Relaxed point defects in HgZn3Te4 (Pmc21)

Each is one defect in a periodic cell, named by the atoms that it adds and removes. Nearby atoms may have rearranged, and its site needn't be the most stable one. Unless it was free, the lattice is the bulk crystal's, which may come from another functional.

One interstitial Zn atom (Hg8Te32Zn25, charge +1, atomic moments summing to 0.6 μB), relaxed in r2SCAN+rVV10:
65
Lattice="-8.7028 0 7.1907 8.7028 0 7.1907 0 15.1635 0" pbc="T T T"
Hg -0.001 13.775 0.013
Te -2.151 2.748 2.605
Te 2.125 2.714 2.631
Te -0.002 6.378 2.648
Te -2.18 10.031 2.645
Te 2.167 10.038 2.639
Te -0.005 13.718 2.801
Zn -2.172 5.187 3.582
Zn 2.152 5.197 3.603
Zn -0.004 8.849 3.588
Zn 4.351 8.92 3.602
Zn -2.185 12.491 3.586
Zn 2.18 12.498 3.587
Hg -0.126 1.182 3.673
Hg 4.351 1.237 3.663
Te -6.557 5.112 6.231
Te -2.141 5.106 6.231
Te 2.177 5.116 6.244
Te 6.53 5.115 6.245
Te 0.001 8.795 6.248
Te -6.508 12.406 6.203
Te -2.188 12.406 6.203
Te 2.205 12.411 6.202
Te 6.505 12.413 6.202
Te -4.35 8.757 6.253
Te 4.353 8.781 6.253
Te 0.045 1.332 6.437
Te -4.347 1.384 6.382
Te 4.366 1.391 6.438
Zn -6.578 2.625 7.138
Zn -2.113 2.615 7.136
Zn 2.192 2.656 7.167
Zn 6.542 2.656 7.17
Zn -4.349 6.273 7.167
Zn 0.014 6.329 7.18
Zn 4.354 6.309 7.182
Zn 8.691 6.33 7.181
Zn -6.517 9.966 7.18
Zn -2.184 9.967 7.179
Zn 2.178 9.976 7.183
Zn 6.526 9.978 7.183
Hg 0.009 13.777 7.205
Hg -4.346 13.856 7.203
Hg 4.355 13.861 7.244
Zn -4.347 3.747 8.511
Te -2.124 2.713 9.82
Te 2.154 2.75 9.793
Te 0 6.378 9.839
Te 4.351 6.358 9.847
Te -2.17 10.038 9.829
Te 2.178 10.031 9.835
Te -4.352 6.402 9.869
Te -0.003 13.719 9.993
Te -4.354 13.753 9.99
Te 4.349 13.772 10.026
Hg 4.351 1.314 10.738
Zn -2.153 5.196 10.795
Zn 2.171 5.188 10.773
Zn 0.002 8.849 10.778
Zn 4.35 8.842 10.777
Zn -2.185 12.496 10.776
Zn 2.179 12.491 10.777
Hg 0.129 1.183 10.862
Te 0.001 8.796 13.438
Te -0.024 1.327 13.627

Te in place of one Hg atom (Hg7Te33Zn24, charge +2), relaxed in r2SCAN+rVV10:
64
Lattice="-8.7028 0 7.1907 8.7028 0 7.1907 0 15.1635 0" pbc="T T T"
Te 0.008 13.776 0.022
Te -2.213 2.739 2.614
Te 2.204 2.742 2.611
Te -0.002 6.353 2.648
Te -2.177 10.001 2.657
Te 2.173 9.994 2.654
Te -0.002 13.76 2.975
Hg -4.371 1.309 3.639
Hg 4.362 1.312 3.634
Hg -0.003 1.448 3.64
Zn -2.179 5.188 3.589
Zn 2.176 5.189 3.59
Zn -0.003 8.809 3.599
Zn -2.251 12.439 3.57
Zn 2.241 12.431 3.562
Te -6.526 5.149 6.236
Te -2.171 5.127 6.237
Te 2.174 5.128 6.238
Te 6.528 5.148 6.237
Te -4.332 8.786 6.246
Te 4.335 8.788 6.25
Te -6.404 12.351 6.205
Te -2.19 12.415 6.199
Te 2.195 12.414 6.194
Te 6.413 12.358 6.209
Te 0 8.798 6.254
Te -4.354 1.426 6.416
Te 0.001 1.384 6.419
Te 4.356 1.429 6.414
Zn -6.497 2.712 7.197
Zn -2.168 2.672 7.181
Zn 2.169 2.672 7.181
Zn 6.496 2.714 7.202
Zn -4.341 6.311 7.185
Zn 0.001 6.317 7.184
Zn 4.343 6.312 7.185
Zn -6.526 9.859 7.219
Zn 6.529 9.861 7.222
Zn -2.168 9.969 7.189
Zn 2.168 9.969 7.189
Hg 0.004 13.858 7.186
Hg -4.237 13.964 7.28
Hg 4.24 13.968 7.277
Te -2.19 2.742 9.8
Te 2.186 2.743 9.8
Te -4.35 6.359 9.841
Te -0.001 6.356 9.842
Te 4.347 6.36 9.841
Te -2.176 10.025 9.847
Te 2.172 10.024 9.846
Te -4.338 13.773 10.046
Te -0.001 13.773 10.005
Te 4.33 13.775 10.044
Hg -0.001 1.316 10.709
Zn -2.156 12.488 10.709
Zn 2.153 12.484 10.711
Zn -2.175 5.186 10.779
Zn 2.174 5.186 10.778
Zn -4.344 8.818 10.779
Zn -0.002 8.822 10.766
Zn 4.343 8.819 10.777
Te 0.001 8.783 13.429
Te -0.002 1.55 13.53
Zn 0.001 6.309 14.375

Te in place of one Hg atom (Hg7Te33Zn24, charge +1, atomic moments summing to 0.6 μB), relaxed in r2SCAN+rVV10:
64
Lattice="-8.7028 0 7.1907 8.7028 0 7.1907 0 15.1635 0" pbc="T T T"
Te 0.007 13.245 0.069
Te -2.227 2.774 2.606
Te 2.222 2.774 2.607
Te -0.001 6.373 2.649
Te -2.176 10.042 2.634
Te 2.173 10.043 2.634
Te -0.003 13.875 3.02
Hg -4.378 1.322 3.623
Hg 4.37 1.323 3.623
Hg -0.004 1.513 3.642
Zn -2.184 5.203 3.587
Zn 2.182 5.204 3.588
Zn -0.001 8.841 3.583
Zn -2.176 12.493 3.59
Zn 2.172 12.495 3.591
Te -6.297 12.284 6.096
Te 6.305 12.295 6.102
Te -2.162 5.116 6.235
Te 2.164 5.117 6.234
Te -6.527 5.153 6.233
Te 6.529 5.153 6.234
Te -4.307 8.736 6.24
Te 4.31 8.737 6.24
Te 0 8.801 6.241
Te -2.205 12.42 6.223
Te 2.209 12.419 6.223
Te 0.003 1.382 6.424
Te -4.364 1.46 6.408
Te 4.366 1.461 6.407
Zn -6.552 2.714 7.178
Zn -2.158 2.662 7.183
Zn 2.162 2.663 7.183
Zn 6.553 2.713 7.177
Zn -4.334 6.275 7.186
Zn 0.001 6.319 7.181
Zn 4.336 6.276 7.186
Zn -6.489 9.862 7.186
Zn 6.489 9.867 7.185
Zn -2.173 9.969 7.186
Zn 2.173 9.967 7.184
Hg 0.003 13.847 7.212
Hg -4.27 14.002 7.27
Hg 4.269 14.005 7.272
Te -2.159 2.74 9.806
Te 2.152 2.74 9.806
Te -4.345 6.375 9.839
Te -0.002 6.367 9.84
Te 4.342 6.375 9.84
Te -2.177 10.025 9.829
Te 2.173 10.021 9.828
Te -4.36 13.78 10.033
Te 4.355 13.778 10.034
Te 0 13.851 10.028
Zn -2.139 12.509 10.643
Zn 2.137 12.505 10.641
Zn -2.178 5.183 10.778
Zn 2.174 5.183 10.778
Zn -4.358 8.84 10.774
Zn -0.002 8.834 10.771
Zn 4.356 8.84 10.774
Hg -0.004 1.39 10.974
Te 0 8.795 13.432
Te 0.001 1.402 13.719
Zn 0.001 6.317 14.372

Te in place of one Zn atom (Hg8Te33Zn23, charge +1, atomic moments summing to 0.6 μB), relaxed in r2SCAN+rVV10:
64
Lattice="-8.7028 0 7.1907 8.7028 0 7.1907 0 15.1635 0" pbc="T T T"
Te -2.127 2.8 2.619
Te -0.015 6.437 2.646
Te -2.182 10.061 2.635
Te 2.178 10.062 2.634
Te 0.005 13.777 2.819
Te 2.171 2.817 2.964
Zn -2.171 5.241 3.599
Zn 2.178 5.389 3.611
Zn -0.004 8.906 3.588
Zn -2.174 12.515 3.577
Zn 2.177 12.504 3.589
Hg -0.086 1.247 3.694
Hg 4.427 1.252 3.69
Te -3.952 1.17 6.234
Te -6.519 5.212 6.233
Te -2.173 5.165 6.24
Te 6.538 5.169 6.24
Te -4.345 8.821 6.238
Te 0.02 8.794 6.242
Te 4.341 8.79 6.241
Te -6.518 12.436 6.207
Te -2.09 12.354 6.184
Te 2.185 12.428 6.201
Te 6.452 12.356 6.186
Te 2.179 5.161 6.253
Te 0.05 1.388 6.469
Te 4.324 1.405 6.469
Zn -2.07 2.74 7.197
Zn 2.181 2.71 7.193
Zn 6.448 2.75 7.206
Zn 0.004 6.338 7.184
Zn 4.355 6.333 7.182
Zn -4.351 6.362 7.179
Zn -2.154 9.94 7.186
Zn 6.511 9.938 7.188
Zn -6.522 9.989 7.178
Zn 2.181 9.988 7.182
Hg -4.26 13.688 7.237
Hg 8.631 13.676 7.239
Hg 0.02 13.845 7.224
Hg 4.348 13.861 7.222
Te -6.523 2.005 7.373
Te -2.228 2.798 9.802
Te 2.176 2.82 9.825
Te -4.328 6.433 9.838
Te -0.006 6.405 9.839
Te 4.361 6.402 9.837
Te 2.179 10.048 9.829
Te -2.169 10.064 9.824
Te -4.358 13.782 10.007
Te 0.001 13.763 10.01
Te 4.348 13.761 10.009
Hg -0.007 1.324 10.614
Hg 4.354 1.321 10.613
Zn -2.173 5.237 10.789
Zn 2.178 5.288 10.799
Zn -4.344 8.903 10.777
Zn -0.001 8.877 10.774
Zn 4.356 8.872 10.773
Zn -2.18 12.517 10.768
Zn 2.175 12.499 10.776
Te -0.386 1.168 13.43
Te 0.003 8.824 13.431
Zn 0.015 6.364 14.367

Hg in place of one Te atom (Hg9Te31Zn24, charge -2), loosely relaxed in r2SCAN+rVV10:
64
Lattice="-8.7028 0 7.1907 8.7028 0 7.1907 0 15.1635 0" pbc="T T T"
Hg 1.282 14.598 1.802
Te -2.012 2.815 2.622
Te 0 6.468 2.617
Te 2.329 9.941 2.563
Te -2.271 10.104 2.616
Te 1.841 2.711 2.675
Hg -1.274 15.092 3.264
Hg 0.035 12.427 3.415
Zn 2.165 5.142 3.511
Zn 0.002 8.968 3.508
Zn 2.634 12.414 3.53
Hg -4.315 1.621 3.61
Hg 4.175 1.623 3.613
Zn -2.178 5.24 3.562
Zn -2.592 12.615 3.686
Te -0.011 1.419 6.03
Te -6.539 5.129 6.211
Te -2.172 5.118 6.224
Te 2.18 5.128 6.198
Te 6.536 5.121 6.201
Te -4.319 8.816 6.211
Te 4.378 8.842 6.232
Te 0.01 8.858 6.203
Te 2.224 12.513 6.173
Te -2.225 12.489 6.28
Te -6.784 12.551 6.311
Te -4.394 1.423 6.431
Te 4.349 1.399 6.429
Te 6.894 12.622 6.386
Zn -2.098 2.567 7.123
Zn 2.085 2.595 7.101
Zn -4.356 6.328 7.127
Zn 0.008 6.349 7.106
Zn 4.358 6.338 7.116
Zn -6.481 10.087 7.066
Zn 2.194 10.073 7.131
Zn 6.528 10.156 7.104
Zn 6.552 2.647 7.192
Zn -6.613 2.671 7.244
Zn -2.168 10.036 7.19
Hg -4.51 13.823 7.226
Hg 4.536 13.773 7.155
Hg 0.007 14.083 7.182
Te -2.127 2.673 9.771
Te 2.04 2.72 9.752
Te -4.313 6.297 9.801
Te -0.005 6.405 9.793
Te 4.311 6.364 9.799
Te 2.167 10.094 9.813
Te -2.15 10.091 9.864
Te 0.016 13.762 9.951
Te 4.098 13.944 9.985
Te -4.104 13.922 10.056
Zn -2.129 5.112 10.729
Zn 2.134 5.149 10.734
Zn 4.302 8.828 10.734
Zn -4.249 8.745 10.76
Zn 0.015 8.865 10.77
Zn 2.125 12.518 10.903
Hg -0.022 1.227 11.017
Zn -2.075 12.533 10.969
Te 0.002 8.831 13.431
Te -0.018 1.236 13.739
Zn -0.01 6.347 14.325

Hg in place of one Te atom (Hg9Te31Zn24, charge -4), relaxed in r2SCAN+rVV10:
64
Lattice="-8.7028 0 7.1907 8.7028 0 7.1907 0 15.1635 0" pbc="T T T"
Hg 0.328 15.081 1.114
Te -1.978 2.757 2.567
Te -2.27 9.881 2.644
Te 2.328 9.873 2.638
Hg 0.062 12.746 2.599
Te 1.849 2.611 2.658
Te 0.03 6.398 2.659
Zn -2.351 12.598 3.242
Zn 2.376 12.497 3.413
Zn 2.203 5.042 3.484
Zn -2.172 5.148 3.507
Hg 4.138 1.416 3.595
Hg -4.234 1.523 3.616
Zn 0.029 8.901 3.552
Hg -1.171 15.117 3.868
Te -2.136 12.448 6.051
Te 2.221 12.492 6.095
Te -2.158 5.133 6.2
Te 2.217 5.151 6.188
Te 6.498 5.244 6.233
Te -4.318 8.865 6.249
Te 0.11 1.578 6.277
Te -6.47 5.212 6.277
Te 0.012 8.837 6.26
Te 4.357 8.894 6.252
Te -4.338 1.364 6.434
Te 4.4 1.353 6.417
Te -6.794 12.566 6.391
Te 6.869 12.613 6.435
Hg 0.017 14.053 7.035
Zn 6.504 2.743 7.146
Zn 0.03 6.328 7.123
Zn -2.121 2.612 7.15
Zn -6.46 2.716 7.248
Zn 2.269 2.682 7.215
Zn -8.69 6.37 7.185
Zn -4.287 6.399 7.152
Zn 4.321 6.427 7.158
Zn -6.5 10.094 7.173
Zn -2.155 10.116 7.198
Zn 2.168 10.121 7.181
Zn 6.539 10.125 7.181
Hg -4.377 13.667 7.173
Hg 4.46 13.683 7.265
Te -2.206 2.671 9.777
Te 2.127 2.715 9.811
Te -4.272 6.238 9.819
Te 4.288 6.268 9.827
Te 0.014 6.372 9.82
Te -2.171 10.053 9.88
Te 2.191 10.057 9.867
Te -0.038 13.56 9.877
Te -4.17 13.828 10.011
Te 4.101 13.884 10.061
Hg -0.044 1.035 10.602
Zn -2.096 5.08 10.776
Zn 2.126 5.11 10.822
Zn -4.266 8.69 10.775
Zn 4.316 8.718 10.767
Zn 0.01 8.851 10.776
Zn -2.183 12.499 11.044
Zn 2.114 12.495 10.993
Te 0.026 1.872 13.255
Te 0.014 8.833 13.444

Hg in place of one Te atom (Hg9Te31Zn24, charge +1, atomic moments summing to 0.5 μB), relaxed in r2SCAN+rVV10:
64
Lattice="-8.7028 0 7.1907 8.7028 0 7.1907 0 15.1635 0" pbc="T T T"
Te -2.276 2.744 2.609
Te 2.293 2.739 2.606
Te -2.184 10.019 2.637
Te 2.178 10.02 2.64
Te 0.001 6.36 2.651
Hg -0.003 13.486 2.804
Zn -2.341 12.53 3.446
Zn 2.327 12.53 3.451
Zn -2.199 5.207 3.582
Zn 2.199 5.199 3.58
Zn -0.002 8.84 3.587
Hg -4.42 1.286 3.684
Hg 0.008 1.868 3.811
Te -2.192 12.401 6.091
Te 2.183 12.397 6.094
Te -6.526 5.129 6.238
Te -2.168 5.119 6.235
Te 2.165 5.115 6.235
Te 6.527 5.127 6.241
Te -4.348 8.779 6.239
Te 4.343 8.778 6.243
Te -0.002 8.796 6.25
Te -6.46 12.409 6.295
Te 6.431 12.406 6.293
Te -4.336 1.407 6.447
Te 4.35 1.412 6.44
Te 0.009 1.289 6.471
Zn -6.508 2.678 7.176
Zn -2.143 2.658 7.173
Zn 2.158 2.659 7.181
Zn 6.523 2.676 7.181
Zn -4.343 6.311 7.181
Zn 0 6.323 7.184
Zn 4.339 6.306 7.178
Zn -6.528 9.922 7.193
Zn 6.525 9.92 7.19
Zn -2.184 9.988 7.168
Zn 2.177 9.985 7.179
Hg -0.006 13.663 7.247
Hg -4.242 13.892 7.227
Hg 4.219 13.908 7.234
Te 2.162 2.747 9.811
Te -2.145 2.752 9.805
Te -4.329 6.379 9.839
Te -0.002 6.373 9.843
Te 4.327 6.377 9.837
Te -2.181 10.054 9.831
Te 2.169 10.051 9.839
Te -4.213 13.788 10.005
Te -0.006 13.764 10.035
Te 4.201 13.796 10.013
Hg 0.009 1.297 10.838
Zn -2.169 5.189 10.781
Zn 2.166 5.188 10.778
Zn -4.342 8.844 10.774
Zn -0.011 8.846 10.758
Zn 4.337 8.843 10.77
Zn -2.129 12.47 10.847
Zn 2.117 12.472 10.847
Hg -4.257 1.278 10.862
Te 0 8.791 13.422
Te 0.007 1.403 13.672
Hg -0.021 13.84 14.096
Zn 0.001 6.32 14.37

Hg in place of one Te atom (Hg9Te31Zn24, charge -1, atomic moments summing to 0.7 μB), loosely relaxed in r2SCAN+rVV10:
64
Lattice="-8.7028 0 7.1907 8.7028 0 7.1907 0 15.1635 0" pbc="T T T"
Hg 1.256 14.56 1.528
Te -2.161 2.769 2.591
Te 0.001 6.453 2.635
Te 2.275 9.984 2.582
Te -2.199 10.137 2.614
Te 1.779 2.687 2.671
Hg 0.068 12.805 3.441
Hg -1.196 0.18 3.457
Zn 2.167 5.122 3.507
Zn 2.674 12.413 3.527
Hg 4.115 1.6 3.592
Zn -2.142 5.216 3.603
Zn -0.005 8.944 3.559
Zn -2.533 12.583 3.709
Te -0.008 1.439 6.088
Te 2.147 12.507 6.139
Te -6.518 5.138 6.225
Te -2.154 5.11 6.247
Te 2.208 5.126 6.196
Te 6.558 5.104 6.209
Te -4.326 8.81 6.214
Te 0.003 8.827 6.23
Te 4.382 8.83 6.238
Te -6.778 12.511 6.239
Te -2.237 12.465 6.295
Te -4.406 1.406 6.445
Te 4.351 1.377 6.401
Te 6.886 12.624 6.379
Zn -2.13 2.575 7.139
Zn 2.146 2.617 7.116
Zn 6.555 2.616 7.149
Zn 0.041 6.323 7.135
Zn 4.389 6.324 7.143
Zn -6.498 10.066 7.081
Zn 2.186 10.052 7.11
Zn 6.535 10.153 7.097
Hg 4.499 13.748 7.077
Zn -6.602 2.697 7.249
Zn -4.332 6.33 7.15
Zn -2.174 10.005 7.198
Hg -4.534 13.793 7.219
Hg -0.061 14.089 7.222
Te -2.182 2.674 9.783
Te 1.98 2.737 9.756
Te -4.322 6.312 9.818
Te 0.007 6.404 9.809
Te 4.347 6.35 9.82
Te 2.204 10.065 9.795
Te -2.152 10.082 9.863
Te 4.197 13.922 9.937
Te 0.042 13.729 9.96
Te -4.089 13.925 10.038
Zn -2.125 5.12 10.731
Zn 4.374 8.834 10.731
Hg 4.236 1.551 10.834
Zn 2.151 5.162 10.752
Zn -4.267 8.769 10.766
Zn 0.026 8.872 10.765
Zn 2.206 12.505 10.832
Hg -0.09 1.186 10.975
Zn -2.074 12.512 10.965
Te 0 8.819 13.43
Te 0.002 1.249 13.718
Zn 0.007 6.341 14.344

Hg in place of one Te atom (Hg9Te31Zn24, charge -3, atomic moments summing to 0.5 μB), relaxed in r2SCAN+rVV10:
64
Lattice="-8.7028 0 7.1907 8.7028 0 7.1907 0 15.1635 0" pbc="T T T"
Hg 1.505 14.966 1.831
Hg -0.121 12.557 2
Te -1.97 2.734 2.646
Te -0.004 6.432 2.644
Te 2.253 9.96 2.614
Te 1.91 2.807 2.704
Te -2.303 9.977 2.655
Zn 2.228 12.596 3.319
Zn -2.177 5.159 3.538
Zn -0.03 8.917 3.536
Zn -2.318 12.617 3.462
Hg -4.266 1.522 3.604
Hg 4.183 1.502 3.594
Zn 2.213 5.217 3.557
Hg -0.966 15.029 3.606
Te 2.11 12.52 6.021
Te -2.153 12.491 6.125
Te 0.026 1.497 6.163
Te -6.539 5.12 6.225
Te -2.183 5.131 6.22
Te 2.179 5.142 6.236
Te 6.527 5.122 6.232
Te -4.357 8.818 6.229
Te 0 8.836 6.226
Te 4.351 8.841 6.229
Te -6.776 12.523 6.284
Te -4.381 1.405 6.435
Te 4.368 1.37 6.426
Te 6.823 12.591 6.386
Zn -2.126 2.602 7.14
Zn -4.361 6.336 7.148
Zn -0.006 6.344 7.14
Zn -6.52 10.071 7.123
Zn -2.181 10.073 7.13
Zn 2.169 10.119 7.098
Hg 4.402 13.702 7.131
Zn 2.163 2.615 7.168
Zn 6.561 2.634 7.217
Zn 4.349 6.349 7.153
Zn 6.494 10.118 7.163
Hg -4.454 13.76 7.187
Hg 0.004 14.078 7.195
Zn -6.612 2.644 7.259
Te -2.161 2.696 9.777
Te 2.086 2.695 9.798
Te 4.31 6.306 9.82
Te -4.293 6.35 9.821
Te -0.008 6.397 9.82
Te -2.165 10.104 9.821
Te 2.164 10.079 9.795
Te 0.015 13.748 9.965
Te -4.149 13.835 10.034
Te 4.193 13.879 9.979
Zn 2.132 5.122 10.745
Zn -4.288 8.813 10.747
Zn 4.274 8.765 10.745
Zn -2.144 5.117 10.758
Zn -0.006 8.882 10.754
Zn 2.167 12.521 10.876
Hg -0.054 1.239 10.986
Zn -2.094 12.521 10.959
Te -0.025 8.821 13.43
Te -0.024 1.232 13.716
Zn -0.003 6.342 14.353

Zn in place of one Te atom (Hg8Te31Zn25, charge -2), loosely relaxed in r2SCAN+rVV10:
64
Lattice="-8.7028 0 7.1907 8.7028 0 7.1907 0 15.1635 0" pbc="T T T"
Hg 1.186 14.31 1.449
Te -2.199 2.871 2.591
Te -0.001 6.415 2.612
Te -2.214 10.025 2.582
Te 2.253 9.969 2.559
Te 1.838 2.681 2.665
Hg -0.802 0.431 3.314
Zn 2.336 12.493 3.288
Zn -0.054 13.122 3.415
Zn 2.175 5.111 3.496
Zn 0.004 8.908 3.5
Hg -4.355 1.419 3.628
Hg 4.123 1.479 3.608
Zn -2.189 5.264 3.582
Zn -2.323 12.451 3.641
Te 2.103 12.533 6.025
Te -0.021 1.472 6.17
Te -6.542 5.12 6.208
Te -2.181 5.116 6.229
Te 2.185 5.124 6.19
Te 6.53 5.113 6.189
Te -4.335 8.808 6.191
Te -0.013 8.832 6.193
Te 4.355 8.852 6.216
Te -6.713 12.496 6.2
Te -2.237 12.451 6.269
Te -4.392 1.389 6.446
Te 4.341 1.366 6.425
Te 6.912 12.625 6.408
Hg 4.451 13.693 7.046
Zn 2.13 2.612 7.146
Zn -4.362 6.333 7.109
Zn 0.008 6.333 7.099
Zn 4.354 6.346 7.115
Zn -6.503 10.054 7.083
Zn 2.151 10.105 7.072
Zn 6.522 10.151 7.088
Zn -2.148 2.593 7.169
Zn 6.551 2.62 7.168
Zn -6.595 2.666 7.236
Zn -2.182 10.016 7.198
Hg -0.058 14.05 7.188
Hg -4.477 13.793 7.27
Te -2.194 2.671 9.811
Te 2.052 2.691 9.794
Te -4.337 6.328 9.791
Te -0.004 6.389 9.784
Te 4.297 6.373 9.802
Te 2.184 10.109 9.762
Te -2.155 10.079 9.865
Te 4.364 13.844 9.933
Te 0.069 13.749 9.965
Te -4.146 13.838 10.087
Zn -2.155 5.13 10.713
Zn 2.134 5.129 10.732
Zn -4.301 8.788 10.741
Zn 4.335 8.845 10.693
Zn 0.036 8.867 10.729
Zn 2.278 12.56 10.791
Hg -0.068 1.226 10.992
Zn -2.042 12.521 10.985
Te -0.006 8.82 13.4
Te 0.001 1.228 13.742
Zn -0.014 6.345 14.307

Zn in place of one Te atom (Hg8Te31Zn25, charge -4), loosely relaxed in r2SCAN+rVV10:
64
Lattice="-8.7028 0 7.1907 8.7028 0 7.1907 0 15.1635 0" pbc="T T T"
Hg 0.003 14.085 0.899
Te -1.964 2.748 2.631
Te 1.9 2.702 2.649
Te -2.258 10.033 2.599
Te 2.277 10.019 2.602
Te 0.006 6.456 2.653
Zn 0.006 12.991 3.192
Zn -2.25 12.699 3.438
Zn 2.176 5.125 3.503
Zn -2.178 5.167 3.507
Zn 0.004 8.986 3.499
Zn 2.25 12.664 3.458
Hg -0.14 0.351 3.561
Hg -4.203 1.527 3.666
Hg 4.163 1.511 3.652
Te -6.517 5.146 6.244
Te -2.173 5.117 6.2
Te 2.183 5.118 6.2
Te 6.526 5.15 6.234
Te -4.323 8.817 6.2
Te 0.008 8.847 6.205
Te 4.338 8.816 6.201
Te -6.725 12.468 6.192
Te -2.24 12.458 6.183
Te 2.256 12.459 6.192
Te 6.741 12.474 6.188
Te 0.017 1.515 6.413
Te -4.379 1.366 6.469
Te 4.38 1.359 6.458
Zn 0.004 6.35 7.099
Zn -4.322 6.354 7.132
Zn 4.331 6.353 7.129
Zn -6.489 10.055 7.135
Zn 6.5 10.063 7.132
Hg 0.004 13.94 7.068
Zn -2.183 2.626 7.208
Zn 2.206 2.638 7.219
Zn -6.563 2.657 7.222
Zn 6.549 2.661 7.2
Zn -2.169 10.061 7.173
Zn 2.181 10.059 7.177
Hg -4.487 13.69 7.258
Hg 4.509 13.694 7.264
Te -2.196 2.726 9.827
Te 2.169 2.735 9.834
Te -4.312 6.31 9.804
Te 4.306 6.324 9.803
Te 0.003 6.398 9.798
Te -2.169 10.05 9.825
Te 2.18 10.052 9.83
Te -0.002 13.723 9.905
Te -4.259 13.913 10.042
Te 4.246 13.931 10.044
Zn -4.331 8.783 10.708
Zn 4.354 8.795 10.704
Hg -0.014 1.216 10.808
Zn -2.136 5.15 10.762
Zn 2.142 5.155 10.773
Zn 0.005 8.873 10.771
Zn -2.192 12.539 10.799
Zn 2.19 12.54 10.801
Te 0.004 8.8 13.432
Te -0.004 1.416 13.547
Zn 0.003 6.339 14.373

Zn in place of one Te atom (Hg8Te31Zn25, charge +1, atomic moments summing to 0.6 μB), relaxed in r2SCAN+rVV10:
64
Lattice="-8.7028 0 7.1907 8.7028 0 7.1907 0 15.1635 0" pbc="T T T"
Hg -0.091 13.683 0.179
Te 2.129 2.742 2.625
Te -2.123 2.779 2.62
Te -2.178 9.995 2.584
Te 2.171 10.02 2.589
Te 0.002 6.386 2.655
Zn -0.512 14.017 2.715
Zn -2.434 12.369 3.54
Hg 0.011 1.155 3.633
Zn -2.175 5.211 3.6
Zn 2.167 5.185 3.592
Zn 0 8.845 3.589
Hg 4.327 1.444 3.692
Hg -4.313 1.461 3.666
Zn 2.697 12.273 3.695
Te -2.09 12.458 6.117
Te -6.531 5.119 6.247
Te 2.179 5.129 6.246
Te 6.531 5.129 6.242
Te -4.334 8.797 6.216
Te 0.012 8.793 6.236
Te 4.333 8.78 6.211
Te -6.545 12.449 6.233
Te 6.447 12.395 6.163
Te 2.07 12.465 6.172
Te -2.177 5.143 6.25
Te -4.345 1.405 6.449
Te 0.013 1.49 6.419
Te 4.36 1.389 6.465
Zn -6.511 9.981 7.108
Zn -2.156 10.001 7.127
Zn 2.18 10.006 7.147
Zn 6.511 9.953 7.112
Hg -4.305 13.846 7.118
Zn -6.54 2.655 7.193
Zn -2.186 2.688 7.205
Zn 2.21 2.681 7.223
Zn 6.539 2.671 7.192
Zn -4.355 6.32 7.182
Zn 0.004 6.318 7.183
Zn 4.351 6.316 7.184
Hg 4.283 13.836 7.199
Hg -0.059 14.04 7.287
Te -2.138 2.731 9.835
Te 2.127 2.725 9.849
Te -4.348 6.351 9.839
Te -0.002 6.383 9.843
Te 4.336 6.36 9.842
Te -2.178 10.068 9.79
Te 2.176 10.063 9.807
Te -4.275 13.888 9.943
Te 0.027 13.781 10.036
Te 4.316 13.877 10.003
Zn -4.328 8.821 10.736
Zn 4.317 8.825 10.747
Zn -0.007 8.863 10.748
Zn -2.161 12.523 10.722
Zn -2.167 5.182 10.781
Zn 2.163 5.178 10.785
Zn 2.186 12.497 10.782
Hg -0.013 1.288 10.957
Te 0.004 8.792 13.414
Te -0.006 1.296 13.738
Zn 0.002 6.32 14.375

Zn in place of one Te atom (Hg8Te31Zn25, charge -1, atomic moments summing to 0.6 μB), loosely relaxed in r2SCAN+rVV10:
64
Lattice="-8.7028 0 7.1907 8.7028 0 7.1907 0 15.1635 0" pbc="T T T"
Hg 1.068 14.16 1.388
Te 2.222 10.013 2.548
Te -2.259 2.805 2.573
Te -0.001 6.408 2.615
Te -2.189 10.08 2.578
Te 1.842 2.646 2.659
Zn 2.392 12.542 3.223
Hg -0.694 0.634 3.491
Zn 2.157 5.096 3.521
Zn -0.007 8.902 3.507
Hg 4.155 1.503 3.592
Zn -2.166 5.22 3.591
Zn -2.339 12.51 3.63
Zn -0.02 13.339 3.679
Te 2.038 12.551 5.941
Te -6.536 5.114 6.222
Te -2.172 5.114 6.245
Te 2.2 5.124 6.203
Te 6.539 5.098 6.204
Te -4.335 8.803 6.177
Te -0.014 8.815 6.185
Te 4.36 8.858 6.203
Te -2.231 12.439 6.248
Te -6.711 12.473 6.17
Te 0.005 1.488 6.27
Te 6.863 12.611 6.349
Te -4.386 1.383 6.44
Te 4.349 1.372 6.406
Zn 2.145 10.093 7.03
Hg 4.425 13.711 6.959
Zn 6.572 2.596 7.143
Zn -4.359 6.333 7.129
Zn 0.029 6.325 7.123
Zn 4.368 6.35 7.126
Zn -6.498 10.033 7.069
Zn 6.539 10.137 7.075
Zn -2.168 2.607 7.189
Zn 2.191 2.648 7.189
Zn -6.585 2.661 7.231
Zn -2.181 9.987 7.179
Hg -4.49 13.788 7.215
Hg -0.088 14.052 7.231
Te 2.186 10.093 9.731
Te -2.173 2.68 9.833
Te 2.021 2.703 9.824
Te -4.349 6.318 9.804
Te 0.008 6.392 9.794
Te 4.329 6.359 9.806
Te -2.167 10.057 9.836
Te 4.343 13.839 9.868
Te 0.064 13.722 9.97
Te -4.12 13.873 10.022
Zn -2.147 5.149 10.73
Zn -4.323 8.798 10.731
Zn 4.345 8.847 10.688
Zn 0.029 8.868 10.724
Hg 4.258 1.373 10.825
Zn 2.152 5.152 10.753
Zn 2.28 12.526 10.764
Zn -2.073 12.482 10.932
Hg -0.075 1.169 11.014
Te 0.001 8.811 13.391
Te 0.027 1.171 13.788
Zn -0.007 6.339 14.316
